Relaxed structures: P63/mmc Ti2InN(0001) on F-43m GaP(110)

10 cells of Ti2InN(0001) on 4 of GaP(110), with [1-100] along [001]; the film is strained by +2.4% and +0.3% in the plane and −0.8% along its normal. The learned potential PET-MAD placed the film on the substrate, for up to three pairs of terminations. DFT then relaxed up to 6 Å on each side of the interface, with the rest of the substrate held and the rest of the film rigid, and the same atoms of each slab alone.

The interface (40 Ga, 20 In, 20 N, 40 P and 40 Ti atoms), relaxed in r2SCAN+rVV10:
160
Lattice="0 5.4344 0 -15.3709 0 0 0 0 44.8" pbc="T T F"
P -11.534 1.202 6.859
P -7.692 1.202 6.859
P -3.849 1.202 6.859
P -0.006 1.202 6.859
Ga -13.455 2.338 7.46
Ga -9.613 2.338 7.46
Ga -5.77 2.338 7.46
Ga -1.927 2.338 7.46
Ga -11.529 0.001 8.909
Ga -7.686 0.001 8.909
Ga -3.843 0.001 8.909
Ga -0.001 0.001 8.909
P -13.452 4.078 8.995
P -9.609 4.078 8.995
P -5.766 4.078 8.995
P -1.924 4.078 8.995
P -11.529 1.336 10.886
P -7.686 1.336 10.886
P -3.843 1.336 10.886
P -0.001 1.336 10.886
Ga -13.448 2.704 10.923
Ga -9.606 2.704 10.923
Ga -5.763 2.704 10.923
Ga -1.92 2.704 10.923
Ga -11.528 0 12.822
Ga -7.685 0 12.822
Ga -3.843 0 12.822
Ga 0 0 12.822
P -13.45 4.076 12.822
P -9.607 4.076 12.822
P -5.764 4.076 12.822
P -1.921 4.076 12.822
P -11.528 1.359 14.744
P -7.685 1.359 14.744
P -3.843 1.359 14.744
P 0 1.359 14.744
Ga -13.45 2.717 14.744
Ga -9.607 2.717 14.744
Ga -5.764 2.717 14.744
Ga -1.921 2.717 14.744
Ga -11.528 0 16.665
Ga -7.685 0 16.665
Ga -3.843 0 16.665
Ga 0 0 16.665
P -13.45 4.076 16.665
P -9.607 4.076 16.665
P -5.764 4.076 16.665
P -1.921 4.076 16.665
P -11.528 1.359 18.586
P -7.685 1.359 18.586
P -3.843 1.359 18.586
P 0 1.359 18.586
Ga -13.45 2.717 18.586
Ga -9.607 2.717 18.586
Ga -5.764 2.717 18.586
Ga -1.921 2.717 18.586
Ga -7.687 5.345 20.423
Ga 0 0.022 20.494
P -9.616 4.038 20.533
P -5.757 4.039 20.535
P -13.452 4.107 20.512
P -1.92 4.108 20.512
Ga -11.529 5.424 20.489
Ga -3.844 5.425 20.491
P -7.688 1.176 22.342
P -0.001 1.52 22.3
P -11.551 1.386 22.37
P -3.821 1.395 22.368
Ga -9.55 2.612 22.423
Ga -5.828 2.614 22.427
Ga -13.426 2.851 22.508
Ga -1.946 2.857 22.51
Ga -7.697 0.105 24.418
Ga -15.36 0.572 24.351
Ga -11.482 0.525 24.499
Ga -3.873 0.543 24.499
P -13.522 3.928 24.642
P -1.866 3.943 24.641
P -9.401 3.283 24.671
P -5.999 3.282 24.675
Ti -7.702 2.272 26.374
Ti -0.018 4.744 26.42
Ti -13.864 2.165 26.498
Ti -10.77 2.236 26.488
Ti -4.633 2.232 26.491
Ti -1.545 2.165 26.497
Ti -9.294 4.938 26.474
Ti -6.11 4.936 26.478
Ti -12.377 4.927 26.605
Ti -3.029 4.922 26.608
N -9.247 1.333 27.548
N -6.159 1.331 27.549
N -7.703 4.049 27.547
N -0.018 1.261 27.615
N -10.793 4.028 27.611
N -4.613 4.025 27.614
N -12.327 1.302 27.653
N -3.079 1.299 27.656
N -13.873 3.958 27.684
N -1.533 3.957 27.685
Ti -7.704 0.43 28.646
Ti -13.879 0.383 28.7
Ti -10.763 0.402 28.686
Ti -4.643 0.401 28.687
Ti -1.527 0.383 28.701
Ti -12.299 3.084 28.706
Ti -9.225 3.121 28.666
Ti -6.183 3.119 28.666
Ti -3.107 3.082 28.708
Ti -0.017 3.09 28.724
In -13.85 2.189 31.059
In -10.776 2.189 31.059
In -7.702 2.189 31.059
In -4.628 2.189 31.059
In -1.554 2.189 31.059
In -12.313 4.907 31.059
In -9.239 4.907 31.059
In -6.165 4.907 31.059
In -3.091 4.907 31.059
In -0.017 4.907 31.059
Ti -13.854 0.375 33.405
Ti -10.779 0.375 33.405
Ti -7.705 0.375 33.405
Ti -4.631 0.375 33.405
Ti -1.557 0.375 33.405
Ti -12.316 3.092 33.405
Ti -9.242 3.092 33.405
Ti -6.168 3.092 33.405
Ti -3.094 3.092 33.405
Ti -0.02 3.092 33.405
N -12.318 1.284 34.484
N -9.244 1.284 34.484
N -6.17 1.284 34.484
N -3.096 1.284 34.484
N -0.022 1.284 34.484
N -13.855 4.001 34.484
N -10.781 4.001 34.484
N -7.707 4.001 34.484
N -4.633 4.001 34.484
N -1.559 4.001 34.484
Ti -13.854 2.191 35.573
Ti -10.78 2.191 35.573
Ti -7.706 2.191 35.573
Ti -4.632 2.191 35.573
Ti -1.558 2.191 35.573
Ti -12.317 4.908 35.573
Ti -9.243 4.908 35.573
Ti -6.169 4.908 35.573
Ti -3.095 4.908 35.573
Ti -0.021 4.908 35.573
In -13.858 0.37 38.016
In -10.784 0.37 38.016
In -7.71 0.37 38.016
In -4.635 0.37 38.016
In -1.561 0.37 38.016
In -12.321 3.087 38.016
In -9.247 3.087 38.016
In -6.173 3.087 38.016
In -3.098 3.087 38.016
In -0.024 3.087 38.016

The strained slab of P63/mmc Ti2InN(0001) alone (20 In, 20 N and 40 Ti atoms), relaxed in r2SCAN+rVV10:
80
Lattice="0 5.4344 0 -15.3709 0 0 0 0 25.6" pbc="T T F"
Ti -13.852 2.197 7.022
Ti -10.778 2.197 7.022
Ti -7.704 2.197 7.022
Ti -4.63 2.197 7.022
Ti -1.556 2.197 7.022
Ti -12.315 4.914 7.022
Ti -9.241 4.914 7.022
Ti -6.167 4.914 7.022
Ti -3.093 4.914 7.022
Ti -0.018 4.914 7.022
N -12.315 1.292 8.1
N -9.241 1.292 8.1
N -6.167 1.292 8.1
N -3.092 1.292 8.1
N -0.018 1.292 8.1
N -13.852 4.009 8.1
N -10.778 4.009 8.1
N -7.704 4.009 8.1
N -4.63 4.009 8.1
N -1.555 4.009 8.1
Ti -13.852 0.385 9.191
Ti -10.778 0.385 9.191
Ti -7.704 0.385 9.191
Ti -4.63 0.385 9.191
Ti -1.555 0.385 9.191
Ti -12.315 3.102 9.191
Ti -9.241 3.102 9.191
Ti -6.167 3.102 9.191
Ti -3.092 3.102 9.191
Ti -0.018 3.102 9.191
In -13.851 2.194 11.567
In -10.777 2.194 11.567
In -7.702 2.194 11.567
In -4.628 2.194 11.567
In -1.554 2.194 11.567
In -12.314 4.911 11.567
In -9.24 4.911 11.567
In -6.165 4.911 11.567
In -3.091 4.911 11.567
In -0.017 4.911 11.567
Ti -13.854 0.38 13.913
Ti -10.78 0.38 13.913
Ti -7.706 0.38 13.913
Ti -4.631 0.38 13.913
Ti -1.557 0.38 13.913
Ti -12.317 3.097 13.913
Ti -9.243 3.097 13.913
Ti -6.169 3.097 13.913
Ti -3.094 3.097 13.913
Ti -0.02 3.097 13.913
N -12.319 1.289 14.993
N -9.245 1.289 14.993
N -6.17 1.289 14.993
N -3.096 1.289 14.993
N -0.022 1.289 14.993
N -13.856 4.006 14.993
N -10.782 4.006 14.993
N -7.707 4.006 14.993
N -4.633 4.006 14.993
N -1.559 4.006 14.993
Ti -13.855 2.195 16.081
Ti -10.781 2.195 16.081
Ti -7.707 2.195 16.081
Ti -4.632 2.195 16.081
Ti -1.558 2.195 16.081
Ti -12.318 4.912 16.081
Ti -9.244 4.912 16.081
Ti -6.17 4.912 16.081
Ti -3.095 4.912 16.081
Ti -0.021 4.912 16.081
In -13.859 0.374 18.524
In -10.784 0.374 18.524
In -7.71 0.374 18.524
In -4.636 0.374 18.524
In -1.562 0.374 18.524
In -12.321 3.091 18.524
In -9.247 3.091 18.524
In -6.173 3.091 18.524
In -3.099 3.091 18.524
In -0.025 3.091 18.524
